Relaxed structures from a DFT study of interstitial C near the interface of SiO2 on the polar faces of 4H-SiC

They can include metastable forms and reference structures, such as a clean host or a free molecule. Learned potentials proposed many of the starting structures, and made any amorphous part.

A periodic cell (C92H8O63Si120, charge -1, net moment 1 μB), relaxed in HSE06:
283
Lattice="11.0972 0 0 -0.4268 11.089 0 -0.8096 0.6209 25.9901" pbc="T T T"
C 4.048 4.578 0.526
C 3.157 7.599 0.634
C 8.327 8.981 0.606
C 4.944 1.604 0.697
C 9.206 5.983 0.747
C 6.125 6.809 0.747
C 10.874 0.149 0.823
C 7.977 1.015 0.762
C 1.89 2.37 0.804
C 7.033 3.864 0.842
C 0.927 5.293 0.751
C 0.188 8.273 0.824
C 5.323 9.777 0.767
C 2.321 10.546 0.786
C 10 3.048 0.919
Si 2.727 5.82 1.152
Si 7.888 7.269 1.242
Si 7.082 10.265 1.207
Si 3.63 2.864 1.268
Si 5.72 5.091 1.328
Si 4.875 8.052 1.339
Si 9.983 9.5 1.345
Si 1.469 0.654 1.423
Si 6.609 2.14 1.391
Si 0.604 3.569 1.426
Si 1.893 8.799 1.355
Si 4.051 11.005 1.372
Si 8.735 4.316 1.462
Si -0.252 6.569 1.456
Si 9.637 1.349 1.555
C 2.741 5.818 3.124
C 3.625 2.873 3.193
C 5.72 5.083 3.226
C 7.883 7.293 3.187
C 4.872 8.052 3.225
C 1.906 8.786 3.245
C 7.048 10.28 3.165
C 1.48 0.652 3.298
C 6.599 2.125 3.272
C 0.625 3.595 3.303
C 8.728 4.34 3.32
C -0.237 6.561 3.309
C 10.002 9.509 3.252
C 4.044 11.006 3.254
C 9.602 1.369 3.384
Si 2.345 4.106 3.837
Si 4.441 6.32 3.822
Si 1.49 7.052 3.847
Si 6.604 8.543 3.803
Si 6.186 0.392 3.856
Si 3.196 1.154 3.873
Si 0.215 1.878 3.944
Si 8.299 2.613 3.92
Si 5.313 3.362 3.864
Si 10.443 4.832 3.912
Si 7.434 5.589 3.858
Si 9.569 7.794 3.876
Si 3.608 9.283 3.87
Si 0.616 10.006 3.882
Si 8.727 10.723 3.899
C 2.349 4.11 5.749
C 4.45 6.327 5.731
C 1.493 7.056 5.749
C 6.593 8.546 5.721
C 6.177 0.393 5.756
C 3.192 1.154 5.775
C 0.206 1.882 5.817
C 8.298 2.616 5.796
C 5.316 3.362 5.762
C 10.445 4.835 5.789
C 7.44 5.587 5.755
C 9.581 7.794 5.769
C 3.608 9.287 5.766
C 0.622 10.012 5.781
C 8.725 10.734 5.786
Si 1.487 0.65 6.406
Si 9.581 1.376 6.389
Si 6.588 2.116 6.382
Si 3.617 2.876 6.393
Si 0.644 3.615 6.387
Si 8.726 4.35 6.376
Si 5.729 5.098 6.36
Si 2.763 5.83 6.383
Si -0.218 6.568 6.367
Si 7.864 7.316 6.358
Si 4.889 8.05 6.361
Si 1.909 8.781 6.386
Si 10.01 9.514 6.397
Si 7.019 10.255 6.39
Si 4.044 11.007 6.39
C 5.728 5.102 8.245
C -0.21 6.574 8.247
C 7.864 7.324 8.238
C 1.484 0.658 8.297
C 9.579 1.378 8.262
C 6.582 2.112 8.265
C 3.617 2.874 8.292
C 0.648 3.619 8.265
C 8.732 4.349 8.256
C 2.761 5.832 8.282
C 4.891 8.053 8.262
C 1.91 8.786 8.28
C 10.015 9.524 8.284
C 7.018 10.266 8.286
C 4.04 11.009 8.289
Si 10.042 3.095 8.847
Si 6.993 3.847 8.833
Si 9.165 6.108 8.822
Si 7.877 0.905 8.913
Si 4.885 1.64 8.939
Si 1.913 2.391 8.923
Si 4.036 4.6 8.915
Si 1.054 5.339 8.908
Si 6.168 6.822 8.884
Si 3.193 7.557 8.911
Si 0.202 8.292 8.899
Si 8.3 9.036 8.9
Si 5.314 9.772 8.917
Si 2.337 10.511 8.912
Si -0.661 11.255 8.905
C 10.055 3.086 10.707
C 6.985 3.841 10.684
C 9.166 6.116 10.671
C 7.88 0.915 10.823
C 1.911 2.405 10.826
C 4.041 4.605 10.82
C 1.054 5.338 10.817
C 6.17 6.824 10.781
C 3.198 7.562 10.817
C 0.198 8.289 10.79
C 8.3 9.039 10.796
C 5.314 9.776 10.821
C 2.333 10.517 10.8
C -0.665 11.267 10.796
C 4.882 1.644 10.867
Si 8.735 4.348 11.085
Si 1.476 0.669 11.396
Si 9.589 1.418 11.447
Si 6.608 2.158 11.446
Si 0.607 3.617 11.448
Si 5.775 5.088 11.382
Si 2.767 5.839 11.447
Si -0.255 6.556 11.394
Si 7.886 7.293 11.384
Si 1.902 8.793 11.413
Si 10.017 9.536 11.391
Si 7.024 10.273 11.435
Si 3.604 2.899 11.493
Si 4.906 8.054 11.457
Si 4.028 10.991 11.472
C 8.742 4.335 12.809
C 1.48 0.676 13.249
C 5.821 5.08 13.261
C -0.282 6.529 13.296
C 7.905 7.264 13.28
C 1.883 8.794 13.287
C 10.021 9.553 13.26
C 7.024 10.275 13.322
C 9.585 1.448 13.421
C 6.624 2.175 13.378
C 0.566 3.626 13.397
C 2.786 5.857 13.351
C 4.924 8.052 13.397
C 4.027 10.976 13.392
C 3.585 2.925 13.451
Si 10.196 4.788 13.837
Si 7.642 5.432 13.785
Si 9.599 7.811 13.845
Si 3.169 1.149 13.934
Si 8.36 2.878 13.867
Si 4.557 6.296 13.911
Si 1.425 7.07 13.889
Si 0.623 10.046 13.872
Si 8.733 10.77 13.924
Si 6.175 0.426 13.96
Si 0.228 1.874 13.97
Si 5.352 3.414 13.952
Si 2.245 4.198 14.037
Si 6.668 8.523 13.954
Si 3.562 9.212 14.026
C 8.724 4.402 15.125
H 1.271 7.144 15.337
O 4.787 6.164 15.538
O 9.539 7.942 15.475
O 0.678 10.228 15.513
O 6.078 0.435 15.575
O 2.966 1.041 15.559
O 0.435 1.674 15.625
O 5.515 3.637 15.581
O 6.993 8.559 15.584
O 3.341 8.936 15.642
O 8.739 10.507 15.553
O 1.975 4.5 15.651
Si 8.486 9 16.125
Si 1.541 0.567 16.181
H 8.706 4.441 16.21
Si 5.173 4.918 16.508
Si 6.207 0.77 17.138
H 10.39 1.816 17.054
Si 2.385 5.144 17.093
O 2.448 6.761 17.09
Si 3.087 8.256 17.109
O 7.448 1.778 17.323
O 3.862 4.566 17.381
O 6.244 5.298 17.646
O 4.871 1.518 17.678
O 8.736 8.952 17.692
O 1.692 0.459 17.77
O 4.541 8.199 17.801
O 10.02 1.603 17.918
O 6.026 10.437 17.883
O 2.082 9.128 18.029
O 1.494 4.609 18.329
Si 8.604 2.184 18.379
O 8.671 3.81 18.484
O 8.912 6.504 18.726
Si 5.558 9.097 18.669
Si 1.465 10.365 18.878
Si 8.395 8.023 18.968
Si 4.515 2.239 19.09
O 6.785 8.14 19.1
O 2.951 2.606 19.234
Si 5.839 5.058 19.239
O 5.431 3.51 19.395
Si 8.653 5.088 19.483
O 0.003 10.124 19.492
Si 1.853 3.707 19.65
H 4.792 5.965 19.698
O 8.203 1.489 19.777
O 4.804 9.566 20
O 7.177 5.242 20.125
O 2.46 10.694 20.124
O 4.944 1.164 20.195
O 0.488 3.016 20.178
O 9.123 8.618 20.264
O 9.738 4.838 20.635
Si 4.004 10.801 20.645
Si -0.942 9.763 20.754
O 2.432 4.608 20.887
Si 8.658 1.167 21.294
Si -0.549 3.603 21.298
O 9.26 10.996 21.292
O 1.187 6.711 21.721
O 9.521 2.462 21.775
O 0.079 9.177 21.872
O 7.294 0.944 22.15
Si 1.653 5.224 22.184
O 4.404 10.776 22.197
O 0.377 4.246 22.465
Si 0.339 7.766 22.609
O 9.99 7.055 22.814
Si 5.648 11.402 23.059
O 2.5 5.365 23.551
C 9.099 7.373 23.791
O 8.898 8.682 23.942
O 1.154 7.905 24.002
O 6.232 10.245 23.968
O 5.329 1.35 24.054
O 4.209 3.608 24.244
O 5.006 5.934 24.344
O 3.909 8.165 24.291
O 2.685 1.555 24.399
O 8.454 4.667 24.446
O 2.307 10.101 24.353
O 8.488 10.93 24.404
O -0.029 11.403 24.38
O 9.861 2.344 24.454
O 6.676 7.999 24.454
Si 3.671 5.06 24.634
Si 7.561 9.504 24.631
Si 4.149 2.122 24.81
Si 2.421 8.551 24.777
Si 10.047 0.789 24.945
Si 5.258 7.445 24.875
Si 1.475 11.338 24.932
Si 9.076 6.087 25.056
Si 8.736 3.245 25.188
O 7.468 2.166 25.407
O -0.38 5.778 25.38
H 0.991 3.001 25.7
H 6.267 4.485 25.739
H -0.649 8.843 25.719
H 4.474 10.393 25.663

A periodic cell (C92H8O63Si120, charge -2), relaxed in HSE06:
283
Lattice="11.0972 0 0 -0.4268 11.089 0 -0.8096 0.6209 25.9901" pbc="T T T"
C 4.075 4.609 0.544
C 6.189 6.856 0.479
Si 8.046 7.289 0.478
C 3.228 7.65 0.607
C 8.397 9.174 0.563
C 5 1.649 0.723
C 0.972 5.367 0.734
C 10.926 0.241 0.811
C 8.03 1.104 0.767
C 1.941 2.433 0.818
C 7.097 3.936 0.814
C 9.351 6.015 0.756
C 0.238 8.341 0.824
C 5.381 9.846 0.768
C 2.372 10.603 0.792
C 10.043 3.132 0.938
Si 5.792 5.172 1.25
Si 2.76 5.874 1.151
Si 7.122 10.356 1.25
Si 3.677 2.912 1.299
Si 4.975 8.088 1.26
Si 1.954 8.844 1.347
Si 1.524 0.722 1.434
Si 6.666 2.223 1.394
Si 0.647 3.653 1.422
Si 10.05 9.581 1.354
Si 4.102 11.054 1.39
Si 8.803 4.428 1.455
Si -0.206 6.621 1.471
Si 9.684 1.441 1.558
C 2.786 5.871 3.126
C 3.67 2.921 3.211
C 5.772 5.156 3.175
C 4.939 8.089 3.173
C 1.957 8.832 3.241
C 7.09 10.341 3.181
C 1.525 0.704 3.305
C 6.645 2.187 3.274
C 0.667 3.652 3.308
C 8.765 4.403 3.324
C -0.186 6.622 3.328
C 7.923 7.362 3.282
C 10.048 9.569 3.251
C 4.089 11.053 3.265
C 9.644 1.428 3.388
Si 5.364 3.435 3.845
Si 2.385 4.16 3.837
Si 7.487 5.687 3.837
Si 4.494 6.373 3.795
Si 6.674 8.566 3.79
Si 3.668 9.314 3.848
Si 6.231 0.449 3.86
Si 3.24 1.2 3.882
Si 0.256 1.936 3.944
Si 8.344 2.682 3.918
Si 10.477 4.894 3.91
Si 1.53 7.099 3.851
Si 9.577 7.836 3.866
Si 0.66 10.051 3.88
Si 8.771 10.778 3.9
C 4.49 6.369 5.721
C 6.61 8.602 5.735
C 6.209 0.441 5.761
C 3.226 1.193 5.783
C 0.239 1.922 5.821
C 8.332 2.656 5.801
C 5.35 3.41 5.755
C 2.382 4.151 5.754
C 10.476 4.878 5.796
C 7.467 5.615 5.764
C 1.533 7.096 5.757
C 9.629 7.842 5.783
C 3.646 9.321 5.757
C 0.659 10.052 5.784
C 8.758 10.774 5.791
Si 7.895 7.357 6.329
Si 1.517 0.688 6.405
Si 9.61 1.414 6.388
Si 6.619 2.161 6.376
Si 3.652 2.918 6.388
Si 0.672 3.657 6.386
Si 8.752 4.392 6.374
Si 5.767 5.14 6.356
Si 2.802 5.871 6.378
Si -0.185 6.612 6.366
Si 4.925 8.09 6.359
Si 1.945 8.817 6.38
Si 10.044 9.549 6.397
Si 7.045 10.293 6.39
Si 4.077 11.041 6.385
C 7.886 7.352 8.233
C 1.505 0.685 8.302
C 9.601 1.406 8.268
C 6.603 2.142 8.268
C 3.64 2.901 8.295
C 0.67 3.645 8.271
C 8.755 4.375 8.264
C 5.746 5.129 8.252
C 2.785 5.858 8.286
C -0.186 6.6 8.255
C 4.91 8.078 8.269
C 1.934 8.813 8.282
C 10.038 9.555 8.292
C 7.039 10.297 8.294
C 4.062 11.033 8.292
Si 10.062 3.122 8.848
Si 7.012 3.874 8.834
Si 9.183 6.135 8.818
Si 7.896 0.932 8.914
Si 4.906 1.664 8.938
Si 1.934 2.416 8.923
Si 4.057 4.624 8.917
Si 1.076 5.364 8.907
Si 6.19 6.848 8.88
Si 3.214 7.58 8.912
Si 0.221 8.317 8.896
Si 8.319 9.059 8.895
Si 5.334 9.795 8.917
Si 2.356 10.535 8.911
Si -0.642 11.281 8.908
C 10.065 3.099 10.714
C 6.993 3.853 10.691
C 9.176 6.128 10.673
C 7.89 0.929 10.831
C 1.922 2.416 10.833
C 4.05 4.615 10.831
C 1.066 5.349 10.822
C 6.179 6.837 10.786
C 3.206 7.573 10.824
C 0.208 8.303 10.793
C 8.308 9.052 10.798
C 5.322 9.789 10.829
C 2.34 10.53 10.804
C -0.655 11.282 10.804
C 4.892 1.655 10.875
Si 8.744 4.361 11.086
Si 1.484 0.68 11.403
Si 0.614 3.626 11.449
Si 5.783 5.099 11.387
Si -0.246 6.567 11.389
Si 7.895 7.305 11.38
Si 1.91 8.804 11.413
Si 10.024 9.548 11.39
Si 7.032 10.284 11.437
Si 9.598 1.43 11.453
Si 6.616 2.168 11.451
Si 3.611 2.905 11.501
Si 2.775 5.848 11.451
Si 4.913 8.063 11.459
Si 4.031 11 11.476
C 8.741 4.335 12.813
C 1.478 0.675 13.262
C 5.821 5.079 13.274
C -0.281 6.528 13.293
C 7.905 7.265 13.278
C 1.881 8.793 13.289
C 10.017 9.553 13.262
C 7.022 10.275 13.331
C 9.583 1.445 13.437
C 6.623 2.171 13.391
C 0.562 3.62 13.401
C 2.784 5.854 13.361
C 4.92 8.048 13.407
C 4.015 10.973 13.4
C 3.581 2.917 13.47
Si 10.197 4.788 13.838
Si 7.642 5.433 13.789
Si 9.599 7.809 13.839
Si 8.359 2.878 13.873
Si 4.552 6.291 13.922
Si 1.422 7.07 13.888
Si 0.618 10.04 13.871
Si 8.729 10.763 13.937
Si 6.162 0.417 13.962
Si 3.157 1.139 13.966
Si 0.224 1.868 13.985
Si 5.349 3.409 13.96
Si 2.237 4.192 14.04
Si 6.664 8.517 13.951
Si 3.555 9.204 14.036
C 8.725 4.404 15.131
H 1.26 7.147 15.335
O 9.538 7.925 15.471
O 0.655 10.198 15.515
O 6.01 0.389 15.575
O 2.932 1.007 15.596
O 0.417 1.648 15.646
O 5.501 3.617 15.593
O 4.761 6.142 15.554
O 6.982 8.534 15.583
O 8.728 10.479 15.569
O 1.936 4.471 15.653
O 3.317 8.902 15.654
Si 8.474 8.966 16.129
Si 1.503 0.523 16.215
H 8.709 4.443 16.216
Si 5.132 4.888 16.519
H 10.327 1.756 17.031
Si 6.134 0.692 17.141
Si 2.338 5.094 17.103
O 2.399 6.708 17.091
Si 3.031 8.205 17.109
O 7.367 1.707 17.306
O 3.816 4.517 17.378
O 4.799 1.411 17.723
O 6.183 5.255 17.679
O 8.703 8.86 17.697
O 4.468 8.141 17.83
O 1.157 11.444 17.813
O 9.943 1.493 17.875
O 5.976 10.354 17.864
O 2.011 9.054 18.03
O 1.447 4.555 18.338
Si 8.532 2.055 18.367
O 8.579 3.675 18.512
O 8.821 6.362 18.675
Si 5.51 9.03 18.674
Si 8.328 7.889 18.935
Si 1.39 10.255 18.924
Si 4.433 2.16 19.12
O 6.722 8.043 19.064
O 2.868 2.534 19.23
Si 5.753 4.986 19.261
O 5.35 3.435 19.395
Si 8.559 4.973 19.484
O -0.01 9.927 19.635
O 8.137 1.28 19.725
Si 1.751 3.618 19.653
H 4.701 5.883 19.728
O 4.799 9.527 20.019
O 0.364 2.904 20.093
O 7.094 5.158 20.14
O 2.421 10.594 20.14
O 4.847 1.113 20.261
O 9.051 8.414 20.254
O 9.632 4.709 20.641
Si 3.952 10.724 20.679
Si 10.066 9.522 20.84
O 2.281 4.47 20.941
Si -0.68 3.427 21.246
Si 8.578 0.962 21.251
O 9.163 10.788 21.288
O 9.411 2.271 21.718
O 0.954 6.474 21.876
O -0.194 8.86 22.042
O 7.204 0.756 22.089
O 4.337 10.672 22.241
Si 1.454 4.991 22.264
O 0.217 3.965 22.457
Si 0.125 7.483 22.86
Si 5.577 11.328 23.069
O 9.899 6.762 23.36
O 2.201 4.973 23.685
O 6.519 7.46 23.766
O 5.361 1.353 24.034
O 1.202 7.803 24.037
O 8.396 8.765 24.037
O 4.54 6.001 24.072
O 6.206 10.245 24.082
O 3.914 8.388 24.16
O 8.588 11.288 24.218
O 4.305 3.629 24.307
O 2.173 10.115 24.302
O 2.767 1.581 24.406
O 8.446 4.775 24.417
O 0.024 11.582 24.366
O 9.972 2.584 24.488
Si 5.124 7.393 24.591
C 7.683 7.641 24.557
Si 3.49 4.967 24.657
Si 2.414 8.587 24.738
Si 7.692 10.051 24.709
Si 4.218 2.142 24.846
Si 9.112 6.289 24.793
Si 1.508 11.404 24.946
Si 10.157 1.047 24.952
Si 8.774 3.413 25.204
O 7.549 2.247 25.405
O -0.324 5.903 25.382
H 1.053 3.075 25.714
H 6.34 4.527 25.71
H -0.598 8.892 25.719
H 4.539 10.483 25.665

A periodic cell (C92H8O63Si120, charge +2), relaxed in HSE06:
283
Lattice="11.0972 0 0 -0.4268 11.089 0 -0.8096 0.6209 25.9901" pbc="T T T"
C 4.036 4.601 0.522
C 3.175 7.643 0.598
C 7.99 1.112 0.741
C 4.955 1.642 0.702
C 0.907 5.378 0.715
C 6.147 6.879 0.685
C 8.308 9.137 0.671
C 10.89 0.236 0.812
C 1.895 2.434 0.788
C 7.025 3.931 0.788
C 0.195 8.365 0.8
C 5.328 9.846 0.779
C 2.338 10.602 0.774
C 9.994 3.152 0.86
C 9.139 6.151 0.986
Si 2.734 5.871 1.144
Si 3.635 2.9 1.286
Si 5.712 5.135 1.308
Si 7.828 7.418 1.313
Si 4.867 8.12 1.321
Si 1.916 8.86 1.343
Si 7.042 10.399 1.278
Si 1.496 0.721 1.43
Si 6.606 2.212 1.383
Si 0.603 3.641 1.398
Si 8.713 4.385 1.414
Si -0.233 6.667 1.438
Si 10.021 9.602 1.386
Si 4.052 11.063 1.397
Si 9.642 1.448 1.539
C 2.739 5.872 3.104
C 3.625 2.923 3.193
C 5.718 5.147 3.196
C 7.87 7.378 3.221
C 4.874 8.104 3.202
C 1.911 8.841 3.228
C 7.04 10.361 3.188
C 1.485 0.712 3.291
C 6.601 2.191 3.257
C 0.621 3.662 3.269
C 8.724 4.415 3.298
C -0.241 6.63 3.3
C 10.006 9.58 3.257
C 4.042 11.062 3.263
C 9.604 1.441 3.359
Si 2.344 4.16 3.835
Si 4.436 6.375 3.819
Si 1.501 7.111 3.846
Si 6.573 8.63 3.83
Si 6.173 0.468 3.878
Si 3.196 1.208 3.891
Si 0.218 1.942 3.94
Si 8.296 2.672 3.914
Si 5.31 3.42 3.864
Si 10.443 4.894 3.902
Si 7.421 5.648 3.857
Si 9.576 7.866 3.89
Si 3.607 9.338 3.876
Si 0.629 10.067 3.893
Si 8.73 10.8 3.911
C 2.343 4.153 5.738
C 7.434 5.636 5.744
C 4.445 6.372 5.718
C 1.488 7.1 5.741
C 6.586 8.598 5.726
C 6.171 0.447 5.76
C 3.189 1.198 5.777
C 0.203 1.931 5.805
C 8.296 2.669 5.786
C 5.312 3.411 5.752
C 10.44 4.884 5.776
C 9.577 7.845 5.767
C 3.606 9.329 5.76
C 0.622 10.059 5.777
C 8.724 10.789 5.783
Si 1.484 0.697 6.415
Si 9.58 1.429 6.396
Si 6.582 2.166 6.389
Si 3.612 2.919 6.4
Si 0.639 3.66 6.391
Si 8.721 4.397 6.377
Si 5.72 5.142 6.363
Si 2.758 5.87 6.386
Si -0.22 6.614 6.372
Si 7.859 7.364 6.364
Si 4.878 8.091 6.372
Si 1.906 8.825 6.393
Si 10.011 9.567 6.406
Si 7.016 10.31 6.402
Si 4.038 11.05 6.403
C 5.722 5.134 8.24
C -0.217 6.606 8.244
C 7.858 7.356 8.233
C 1.476 0.69 8.295
C 9.572 1.413 8.264
C 6.577 2.146 8.264
C 3.61 2.906 8.289
C 0.639 3.651 8.265
C 8.725 4.383 8.25
C 2.756 5.863 8.277
C 4.885 8.083 8.26
C 1.905 8.816 8.276
C 10.008 9.558 8.281
C 7.011 10.299 8.285
C 4.034 11.039 8.289
Si 6.984 3.878 8.836
Si 9.158 6.139 8.824
Si 7.87 0.937 8.923
Si 4.877 1.668 8.948
Si 1.906 2.42 8.932
Si 10.033 3.129 8.854
Si 4.027 4.627 8.922
Si 1.049 5.368 8.915
Si 6.159 6.85 8.889
Si 3.186 7.584 8.918
Si 0.196 8.323 8.904
Si 8.295 9.068 8.905
Si 5.306 9.8 8.926
Si 2.329 10.541 8.919
Si -0.666 11.287 8.916
C 10.045 3.101 10.717
C 6.976 3.855 10.684
C 9.158 6.129 10.669
C 7.872 0.929 10.826
C 1.902 2.419 10.829
C 4.032 4.618 10.821
C 1.047 5.351 10.817
C 6.161 6.838 10.779
C 3.189 7.575 10.816
C 0.189 8.304 10.787
C 8.291 9.053 10.792
C 5.304 9.79 10.823
C 2.321 10.531 10.799
C -0.675 11.283 10.799
C 4.873 1.657 10.868
Si 8.717 4.37 11.089
Si 1.466 0.683 11.41
Si 5.762 5.102 11.389
Si -0.262 6.569 11.398
Si 7.874 7.309 11.385
Si 1.892 8.806 11.419
Si 10.006 9.55 11.398
Si 7.014 10.284 11.443
Si 9.578 1.428 11.466
Si 6.598 2.168 11.457
Si 3.595 2.909 11.506
Si 0.599 3.629 11.462
Si 2.759 5.851 11.458
Si 4.895 8.066 11.467
Si 4.014 11.002 11.483
C 8.743 4.321 12.815
C 1.469 0.674 13.259
C 5.816 5.073 13.265
C -0.289 6.525 13.291
C 7.899 7.259 13.272
C 1.873 8.789 13.287
C 10.01 9.55 13.262
C 7.016 10.269 13.325
C 9.575 1.44 13.435
C 6.614 2.166 13.384
C 0.557 3.619 13.402
C 2.778 5.852 13.357
C 4.915 8.045 13.399
C 4.01 10.97 13.396
C 3.576 2.918 13.458
Si 10.193 4.787 13.844
Si 7.628 5.434 13.79
Si 9.591 7.807 13.844
Si 8.348 2.87 13.879
Si 4.545 6.289 13.926
Si 1.414 7.067 13.896
Si 0.612 10.04 13.878
Si 8.721 10.76 13.945
Si 6.158 0.412 13.964
Si 3.153 1.142 13.961
Si 0.217 1.867 13.995
Si 5.341 3.406 13.963
Si 2.234 4.189 14.044
Si 6.656 8.516 13.958
Si 3.547 9.201 14.039
C 8.71 4.404 15.121
H 1.249 7.139 15.342
O 9.534 7.921 15.471
O 0.663 10.202 15.515
O 6.038 0.378 15.573
O 2.94 1.02 15.585
O 0.415 1.647 15.648
O 5.505 3.611 15.588
O 4.773 6.137 15.55
O 6.982 8.529 15.582
O 3.323 8.889 15.647
O 8.723 10.477 15.57
O 1.949 4.462 15.651
Si 8.474 8.964 16.134
Si 1.516 0.531 16.208
H 8.689 4.449 16.207
Si 5.148 4.885 16.521
Si 6.183 0.658 17.142
H 10.361 1.714 17.09
Si 2.355 5.088 17.1
O 2.401 6.701 17.09
Si 3.051 8.19 17.105
O 7.413 1.676 17.322
O 3.835 4.52 17.385
O 4.849 1.363 17.735
O 6.212 5.24 17.674
O 8.714 8.857 17.702
O 4.495 8.114 17.814
O 1.197 11.462 17.802
O 9.982 1.467 17.942
O 6.032 10.317 17.855
O 2.047 9.056 18.027
O 1.468 4.524 18.333
Si 8.563 2.049 18.384
O 8.62 3.671 18.507
O 8.869 6.364 18.7
Si 5.54 8.997 18.655
Si 8.352 7.884 18.936
Si 1.43 10.269 18.895
Si 4.484 2.131 19.115
O 6.747 8.015 19.086
O 2.909 2.472 19.19
Si 5.785 4.969 19.255
O 5.382 3.416 19.396
Si 8.592 4.963 19.477
Si 1.813 3.565 19.608
O 0.004 9.966 19.577
H 4.739 5.867 19.735
O 8.152 1.324 19.778
O 4.824 9.505 20.001
O 0.431 2.889 20.125
O 7.128 5.141 20.144
O 2.439 10.583 20.144
O 4.885 1.101 20.288
O 9.071 8.438 20.264
Si 3.98 10.703 20.649
O 9.66 4.699 20.652
Si 10.098 9.57 20.768
O 2.41 4.398 20.894
Si -0.611 3.443 21.245
Si 8.63 0.993 21.275
O 9.203 10.802 21.325
O 1.219 6.525 21.718
O 9.493 2.283 21.77
O -0.104 8.911 21.967
O 7.283 0.755 22.188
Si 1.608 5.006 22.158
O 4.385 10.615 22.225
O 0.3 4.078 22.436
Si 0.361 7.532 22.637
O 10.113 6.684 23.026
Si 5.61 11.261 23.053
O 2.354 5.083 23.597
O 1.291 7.802 23.948
O 6.248 10.059 24.009
O 5.366 1.2 24.117
O 8.603 4.658 24.229
O 4.338 3.576 24.274
O 4.772 5.942 24.25
Si 9.468 6.03 24.329
O 6.805 7.211 24.293
O 4.03 8.306 24.273
O 2.289 10.103 24.317
O 8.602 11.084 24.323
O 2.742 1.57 24.379
C 8.058 7.385 24.431
O 8.511 8.573 24.373
O 0.024 11.45 24.361
O 9.966 2.451 24.461
Si 3.572 4.942 24.632
Si 2.474 8.567 24.73
Si 4.213 2.087 24.818
Si 5.195 7.35 24.845
Si 7.617 9.954 24.832
Si 1.526 11.367 24.92
Si 10.173 0.929 24.956
Si 8.774 3.304 25.135
O -0.349 5.974 25.328
O 7.51 2.217 25.362
H 1.028 3.052 25.683
H 6.239 4.517 25.684
H -0.617 8.945 25.696
H 4.48 10.478 25.676
